Relaxed point defects in CaGd5Sm2N8 (I4/mmm)

Each is one defect in a periodic cell, named by the atoms that it adds and removes. Nearby atoms may have rearranged, and its site needn't be the most stable one. Unless it was free, the lattice is the bulk crystal's, which may come from another functional.

One N vacancy (Ca4Gd20N31Sm8, net moment 139 μB), relaxed in r2SCAN:
63
Lattice="7.0582 7.0582 0 0 -7.0582 9.9733 14.1165 -14.1165 19.9467" pbc="T T T"
Gd 3.642 3.642 0
N 5.233 5.233 0
Ca 6.944 6.944 0
Gd 1.768 -1.741 2.488
Gd 5.275 1.76 2.492
N 7.058 3.532 2.493
Sm 7.043 3.539 4.949
Sm 3.539 -0.015 5.024
N 5.33 1.73 4.986
N 8.798 1.739 5.049
Gd 8.83 1.771 7.277
N 7.058 -3.526 7.48
Gd 5.295 -1.763 7.453
Gd 8.826 -1.741 7.485
N 7.081 0.023 7.479
N 10.578 0.013 7.506
Gd 12.333 1.76 7.482
N 3.508 -3.55 7.557
Ca 7.082 -7.034 9.973
N 5.218 -5.256 9.973
N 8.859 -5.258 9.973
Sm 7.076 -3.552 9.973
Gd 10.556 -3.561 9.973
N 8.861 -1.752 9.973
N 12.331 -1.785 9.973
Sm 10.735 -0.129 9.973
N 3.52 -7.045 12.441
N 10.59 -3.526 12.417
Gd 5.284 -8.832 12.539
N 7.062 -7.055 12.516
Gd 8.824 -5.293 12.459
Gd 7.048 -7.068 14.934
Sm 10.597 -7.074 14.923
Ca 10.591 -3.525 14.939
Sm 7.043 -10.577 14.997
Ca 10.591 -10.583 14.981
N 5.329 -8.788 14.958
N 8.789 -8.786 14.959
N 12.387 -8.788 14.962
Gd 14.106 -7.068 14.986
N 12.389 -5.328 14.961
Gd 12.343 -8.832 17.381
N 14.12 -7.055 17.404
Gd 8.824 -12.351 17.461
N 10.59 -10.584 17.503
N 14.13 -10.597 17.479
Sm 10.564 -14.099 19.947
N 12.365 -12.314 19.947
Sm 13.987 -10.44 19.947
N 15.919 -8.898 19.947
N 10.59 -14.116 22.44
N 14.14 -14.093 22.441
Gd 12.376 -12.348 22.435
N 14.13 -10.597 22.414
N 17.625 -10.608 22.363
Gd 15.877 -8.842 22.438
Gd 12.354 -15.879 22.467
Gd 15.888 -12.345 22.643
N 15.847 -15.844 24.934
N 15.856 -12.377 24.871
Gd 12.376 -19.406 27.432
Gd 15.877 -15.9 27.428
N 17.648 -14.116 27.427
